Relaxed point defects in IrPtAlSi3 (R3m)

Each is one defect in a periodic cell, named by the atoms that it adds and removes. Nearby atoms may have rearranged, and its site needn't be the most stable one. Unless it was free, the lattice is the bulk crystal's, which may come from another functional.

One interstitial H atom (Al8HIr8Pt8Si24), relaxed in r2SCAN with the lattice free:
49
Lattice="-3.9974 -7.0384 0.0879 -12.0914 -6.981 0.1759 -15.9761 -9.2238 -12.9891" pbc="T T T"
Si -21.944 -17.388 -12.085
Si -19.935 -13.867 -12.115
Si -27.986 -20.885 -11.997
Si -25.985 -17.36 -12.039
Al -19.917 -16.197 -10.454
Al -21.943 -12.686 -10.454
Al -17.906 -12.696 -10.505
Al -23.962 -16.192 -10.43
Pt -25.971 -17.352 -9.492
Pt -21.936 -17.364 -9.524
Pt -23.964 -13.851 -9.524
Pt -19.906 -13.85 -9.526
Si -15.888 -11.531 -8.965
Si -13.908 -8.042 -8.9
Si -21.952 -15.032 -8.768
Si -23.969 -18.541 -8.724
H -17.363 -12.382 -7.452
Si -14.121 -10.51 -7.174
Si -12.04 -7.073 -7.221
Si -20.095 -13.959 -7.061
Si -22.195 -17.408 -7.045
Ir -16.249 -11.739 -6.522
Ir -12.095 -11.661 -6.459
Ir -14.104 -8.181 -6.459
Ir -22.113 -15.125 -6.322
Si -14.102 -12.822 -5.578
Si -16.114 -9.338 -5.578
Si -12.064 -9.322 -5.589
Si -18.212 -12.872 -5.453
Al -16.116 -11.662 -3.958
Al -10.038 -8.153 -3.994
Al -12.056 -11.666 -3.945
Al -14.089 -8.144 -3.945
Pt -4.024 -2.341 -3.213
Pt -6.036 -5.842 -3.135
Pt -14.089 -12.831 -3.037
Pt -12.055 -9.318 -3.047
Si -8.063 -7.013 -2.369
Si -6.039 -3.489 -2.397
Si -14.085 -10.489 -2.273
Si -16.091 -14.003 -2.221
Si -5.966 -5.802 -0.667
Si -14.013 -12.812 -0.559
Si -12.009 -9.291 -0.576
Si -7.966 -9.324 -0.647
Ir -9.98 -10.487 0.122
Ir -7.991 -6.971 0.056
Ir -16.028 -13.974 0.21
Ir -14.032 -10.459 0.156
